Relaxed surfaces of Cu2BeSnSe4 (I-4)

Miller indices refer to the conventional cell with roughly a = 5.6 Å, c = 11.2 Å. A slab's termination, or an adsorbate's site, needn't be the most stable one. Unless it was free, the lattice is the bulk crystal's, which may come from another functional.

A (110) slab with CO added as an adsorbate (Be4CCu8OSe16Sn4), relaxed in r2SCAN with the first 20 atoms held:
34
Lattice="7.9107 0 0 0 11.0161 0 0 0 22.1907" pbc="T T F"
Se 4.172 9.262 5.917
Se 0.095 3.755 6.198
Cu 5.639 7.981 7.304
Cu 5.409 10.564 7.404
Cu 1.84 2.929 7.65
Be 0.383 5.238 7.608
Se 3.839 1.562 7.689
Sn 2.397 8.414 7.676
Se 7.63 0.623 7.76
Sn 6.148 2.725 7.871
Se 3.952 6.373 7.897
Se 7.83 7.266 7.892
Se 2.078 4.264 9.74
Se 6.033 9.772 9.74
Be 0 0 9.845
Cu 3.955 0 9.845
Cu 0 5.508 9.845
Be 3.955 5.508 9.845
Se 5.833 4.264 9.951
Se 1.878 9.772 9.951
Se 0.166 0.809 11.792
Se 3.823 6.616 11.798
Cu 1.97 8.186 11.827
Sn 5.797 8.278 11.83
Se 7.887 6.831 11.935
Se 4.26 1.556 11.956
Sn 1.76 2.805 12.038
Cu 7.031 4.593 12.055
Cu 6.4 2.263 12.653
C 2.191 9.416 13.118
Be 4.304 10.903 13.267
O 2.748 10.299 13.644
Se 0.045 3.568 13.914
Se 5.805 9.642 13.975
